Relaxed surfaces of Rh8CdZn7Sb8 (Fm-3m)

Miller indices refer to the conventional cell with roughly a = 12.1 Å. A slab's termination, or an adsorbate's site, needn't be the most stable one. Unless it was free, the lattice is the bulk crystal's, which may come from another functional.

A (111) slab (2 Cd, 16 Rh, 16 Sb and 14 Zn atoms), relaxed in r2SCAN+rVV10 with the first 20 atoms held:
48
Lattice="8.5907 0 0 -4.2953 7.4397 0 0 0 28.4085" pbc="T T F"
Rh 0 2.462 11.567
Rh -2.164 6.209 11.567
Rh 2.164 6.209 11.567
Sb 2.216 1.279 12.506
Sb 6.375 1.279 12.506
Sb 4.295 4.881 12.506
Sb 0 4.96 12.451
Rh 0 0 13.308
Zn 0 2.48 14.204
Cd 4.295 2.48 14.204
Zn -2.148 6.2 14.204
Zn 2.148 6.2 14.204
Rh 0 4.96 15.101
Sb 4.295 0.079 15.902
Sb 2.216 3.681 15.902
Sb 6.375 3.681 15.902
Sb 0 0 15.958
Rh 0 2.498 16.841
Rh -2.132 6.191 16.841
Rh 2.132 6.191 16.841
Zn 2.238 1.292 7.443
Rh 0.132 0.076 8.259
Sb 4.316 2.492 8.846
Sb -0.086 2.583 8.847
Sb -2.102 6.074 8.847
Sb 2.186 6.222 8.769
Rh 6.425 1.261 9.886
Rh 4.305 4.934 9.886
Rh 2.159 1.246 9.958
Zn 2.084 3.766 10.558
Zn 0.008 7.362 10.558
Zn 6.442 3.719 10.709
Zn 4.281 7.431 10.726
Zn 6.419 1.261 17.688
Zn 4.302 4.928 17.688
Zn -0.001 4.959 17.712
Zn 2.158 1.246 17.799
Rh 4.309 0.002 18.506
Rh 2.156 3.731 18.506
Rh 6.431 3.713 18.551
Sb 2.24 6.253 19.502
Sb -0.063 2.538 19.596
Sb -2.129 6.116 19.596
Sb 4.32 2.494 19.713
Rh 0.148 5.045 20.275
Cd 0.084 0.048 20.905
Zn 4.307 0.063 21.076
Zn 2.208 3.698 21.076

A (111) slab (2 Cd, 16 Rh, 16 Sb and 14 Zn atoms), relaxed in r2SCAN+rVV10 with the first 17 atoms held:
48
Lattice="8.5907 0 0 -4.2953 7.4397 0 0 0 27.5122" pbc="T T F"
Rh 0 2.462 11.567
Rh -2.164 6.209 11.567
Rh 2.164 6.209 11.567
Sb 2.216 1.279 12.506
Sb 6.375 1.279 12.506
Sb 4.295 4.881 12.506
Sb 0 4.96 12.451
Rh 0 0 13.308
Zn 0 2.48 14.204
Cd 4.295 2.48 14.204
Zn -2.148 6.2 14.204
Zn 2.148 6.2 14.204
Rh 0 4.96 15.101
Sb 4.295 0.079 15.902
Sb 2.216 3.681 15.902
Sb 6.375 3.681 15.902
Sb 0 0 15.958
Zn 2.093 1.208 7.274
Zn 6.498 1.208 7.274
Cd 0 4.96 7.284
Zn 4.295 5.023 7.274
Rh 0 0 8.066
Sb 4.295 2.48 8.518
Sb 0 2.551 8.885
Sb -2.086 6.164 8.885
Sb 2.086 6.164 8.885
Rh 2.144 1.238 9.861
Rh 6.447 1.238 9.861
Rh 4.295 4.964 9.861
Zn 0 0 10.664
Zn 4.295 0.045 10.696
Zn 2.187 3.697 10.696
Zn 6.404 3.697 10.696
Rh 0 2.481 16.801
Rh -2.146 6.199 16.801
Rh 2.146 6.199 16.801
Zn 0 4.96 17.645
Zn 2.054 1.186 17.81
Zn 6.537 1.186 17.81
Zn 4.295 5.068 17.81
Rh 4.295 0.026 18.494
Rh 2.17 3.707 18.494
Rh 6.42 3.707 18.494
Sb 4.295 2.48 19.329
Sb 0 2.453 19.575
Sb -2.171 6.213 19.575
Sb 2.171 6.213 19.575
Rh 0 4.96 20.084

A (110) slab (3 Cd, 24 Rh, 24 Sb and 21 Zn atoms), relaxed in r2SCAN+rVV10 with the first 24 atoms held:
72
Lattice="8.5907 0 0 0 12.149 0 0 0 25.1864" pbc="T T F"
Rh 0 1.507 11.538
Sb 2.08 6.075 11.485
Sb 6.511 6.075 11.485
Rh 0 10.642 11.538
Sb 2.216 0 11.622
Sb 6.375 0 11.622
Zn 2.148 3.037 11.553
Zn 6.443 3.037 11.553
Rh 4.295 4.567 11.569
Rh 4.295 7.582 11.569
Zn 2.148 9.112 11.553
Zn 6.443 9.112 11.553
Zn 0 0 13.701
Cd 4.295 0 13.701
Sb 4.295 2.941 13.701
Sb 0 3.037 13.701
Rh 2.164 4.567 13.701
Rh 6.427 4.567 13.701
Zn 0 6.075 13.701
Zn 4.295 6.075 13.701
Rh 2.164 7.582 13.701
Rh 6.427 7.582 13.701
Sb 0 9.112 13.701
Sb 4.295 9.208 13.701
Sb 2.133 0 7.046
Sb 6.457 0 7.046
Sb 2.178 6.075 7.083
Sb 6.413 6.075 7.083
Zn 2.21 3.071 7.275
Zn 6.381 3.071 7.275
Zn 2.21 9.078 7.275
Zn 6.381 9.078 7.275
Rh 0 1.523 7.427
Rh 4.295 4.61 7.424
Rh 4.295 7.539 7.424
Rh 0 10.626 7.427
Zn 4.295 0 9.14
Cd 0 6.075 9.167
Zn 0 0 9.414
Sb 4.295 2.997 9.414
Sb 0 3.131 9.389
Zn 4.295 6.075 9.44
Sb 0 9.018 9.389
Sb 4.295 9.152 9.414
Rh 2.15 1.482 9.466
Rh 6.441 1.482 9.466
Rh 2.15 10.667 9.466
Rh 6.441 10.667 9.466
Sb 2.211 0 15.753
Sb 6.379 0 15.753
Rh 0 1.529 15.837
Rh 4.295 4.525 15.804
Rh 4.295 7.624 15.804
Rh 0 10.62 15.837
Zn 2.101 3.111 15.909
Zn 6.49 3.111 15.909
Sb 2.105 6.075 15.911
Sb 6.486 6.075 15.911
Zn 2.101 9.038 15.909
Zn 6.49 9.038 15.909
Rh 2.169 1.496 17.821
Rh 6.421 1.496 17.821
Rh 2.169 10.653 17.821
Rh 6.421 10.653 17.821
Cd 0 6.075 17.9
Zn 4.295 6.075 17.969
Zn 0 0 18.118
Zn 4.295 0 18.143
Sb 0 3.022 18.137
Sb 4.295 3.068 18.107
Sb 0 9.127 18.137
Sb 4.295 9.081 18.107

A (331) slab (4 Cd, 32 Rh, 32 Sb and 28 Zn atoms), relaxed in r2SCAN+rVV10 with the first 40 atoms held:
96
Lattice="8.5907 0 0 4.2953 18.7229 0 0 0 26.9223" pbc="T T F"
Zn 4.295 6.898 11.371
Zn 8.591 6.898 11.371
Zn 6.443 16.259 11.371
Zn 10.738 16.259 11.371
Rh 2.164 5.431 11.717
Rh 6.427 5.431 11.717
Rh 8.591 14.774 11.737
Sb 6.375 13.287 12.001
Sb 10.806 13.287 12.001
Sb 4.295 3.848 12.09
Sb 8.591 3.942 12.068
Rh 8.591 11.84 12.429
Cd 4.295 0.985 12.764
Zn 8.591 0.985 12.764
Zn 6.443 10.347 12.764
Zn 10.738 10.347 12.764
Rh 4.295 8.854 13.1
Sb 8.591 16.846 13.439
Sb 2.08 7.406 13.527
Sb 6.511 7.406 13.527
Sb 4.295 16.752 13.461
Rh 4.295 5.92 13.791
Rh 6.459 15.263 13.812
Rh 10.722 15.263 13.812
Zn 2.148 4.434 14.158
Zn 6.443 4.434 14.158
Zn 4.295 13.796 14.158
Zn 8.591 13.796 14.158
Rh 8.591 2.949 14.524
Rh 6.459 12.329 14.504
Rh 10.722 12.329 14.504
Sb 2.216 1.463 14.788
Sb 6.375 1.463 14.788
Sb 8.591 10.746 14.877
Sb 4.295 10.84 14.855
Rh 8.591 0.015 15.216
Zn 4.295 7.883 15.552
Cd 8.591 7.883 15.552
Zn 6.443 17.245 15.552
Zn 10.738 17.245 15.552
Sb 8.598 2.598 7.63
Cd 8.513 5.347 7.911
Sb 4.303 2.808 8.007
Rh 2.193 1.392 8.465
Rh 6.412 1.401 8.468
Zn 4.297 18.594 8.493
Zn 8.597 18.593 8.458
Zn 10.704 9.461 8.839
Rh 4.174 7.964 9.129
Sb 4.298 15.767 9.089
Rh 6.477 17.256 9.118
Rh 10.71 17.26 9.12
Sb 2.185 6.39 9.18
Sb 6.328 6.534 9.153
Sb 8.596 15.646 9.161
Rh 4.293 4.853 9.688
Zn 2.064 3.48 9.909
Zn 6.555 3.532 9.874
Zn 8.619 12.863 9.963
Cd 4.287 12.971 10.005
Rh 8.595 1.942 10.341
Sb 8.549 9.974 10.489
Sb 4.387 10.038 10.603
Sb 2.21 0.48 10.817
Sb 6.386 0.488 10.816
Rh 4.299 17.719 11.047
Rh 2.124 8.372 11.132
Rh 6.448 8.399 11.074
Rh 8.587 15.768 15.789
Sb 8.603 5.031 16.239
Sb 4.289 4.905 16.258
Sb 6.344 14.267 16.397
Sb 10.847 14.275 16.393
Rh 2.147 3.403 16.535
Rh 6.444 3.426 16.52
Rh 8.593 12.816 16.503
Zn 8.586 1.96 16.927
Zn 6.411 11.257 16.974
Zn 10.772 11.262 16.978
Zn 4.285 2.005 17.124
Rh 2.158 0.499 17.237
Rh 6.398 0.528 17.178
Rh 4.291 9.756 17.167
Sb 4.352 17.646 17.692
Rh 4.277 6.92 17.847
Sb 2.146 8.411 17.764
Sb 6.432 8.399 17.769
Sb 8.543 17.641 17.798
Zn 8.622 14.796 18.164
Zn 2.257 5.4 18.332
Zn 6.398 5.498 18.297
Rh 8.583 3.933 18.518
Sb 6.387 2.617 19.149
Rh 8.427 1.017 19.22
Sb 2.079 2.421 19.174
Zn 10.647 18.282 19.513

A (311) slab (3 Cd, 24 Rh, 24 Sb and 21 Zn atoms), relaxed in r2SCAN+rVV10 with the first 29 atoms held:
72
Lattice="8.5907 0 0 -4.2953 14.246 0 0 0 24.9147" pbc="T T F"
Rh 0 2.571 10.399
Zn 0 0 10.853
Zn 4.295 0 10.853
Zn -2.148 7.123 10.853
Zn 2.148 7.123 10.853
Rh 4.295 11.675 11.308
Sb 0 9.107 11.682
Sb 2.216 2.004 11.798
Sb 6.375 2.004 11.798
Sb 4.295 9.066 11.769
Rh 0 6.485 12.244
Rh -2.164 13.603 12.217
Rh 2.164 13.603 12.217
Zn 0 3.885 12.685
Cd 4.295 3.885 12.685
Zn -2.148 11.008 12.685
Zn 2.148 11.008 12.685
Rh 0 1.285 13.126
Rh -2.132 8.413 13.153
Rh 2.132 8.413 13.153
Sb 2.216 5.766 13.571
Sb 6.375 5.766 13.571
Sb 0 12.951 13.6
Sb 4.295 12.91 13.687
Rh 0 10.342 14.062
Zn 2.148 0.648 14.516
Zn 6.443 0.648 14.516
Zn 0 7.771 14.516
Zn 4.295 7.771 14.516
Zn 4.295 6.2 7.333
Zn -2.15 13.579 7.361
Zn 2.15 13.579 7.361
Zn 0 6.653 7.699
Sb -2.202 8.364 7.847
Sb 2.202 8.364 7.847
Sb 4.295 1.132 7.918
Sb 0 1.335 7.964
Rh 4.295 3.766 7.98
Rh 4.295 12.945 8.627
Rh 2.173 5.861 8.719
Rh 6.417 5.861 8.719
Zn 2.04 3.253 8.835
Zn 6.551 3.253 8.835
Zn 4.295 10.334 8.909
Cd 0 10.09 8.964
Rh 4.295 7.827 9.45
Rh 2.13 0.648 9.562
Rh 6.461 0.648 9.562
Sb -2.067 12.186 9.891
Sb 2.067 12.186 9.891
Sb 0 5.115 9.985
Sb 4.295 5.121 10.104
Rh 0 5.224 14.929
Sb 4.295 2.549 15.213
Sb 0 2.608 15.488
Sb -2.24 9.761 15.572
Sb 2.24 9.761 15.572
Rh 2.15 7.097 15.834
Rh 6.441 7.097 15.834
Rh 0 14.171 15.97
Zn 0 11.676 16.342
Cd 4.295 11.859 16.344
Zn 1.987 4.543 16.53
Zn 6.604 4.543 16.53
Rh 2.234 1.98 16.608
Rh 6.357 1.98 16.608
Rh 0 9.057 16.607
Sb 4.295 6.353 17.115
Rh 4.295 3.846 17.324
Sb -2.187 13.756 17.306
Sb 2.187 13.756 17.306
Sb 0 6.56 17.424
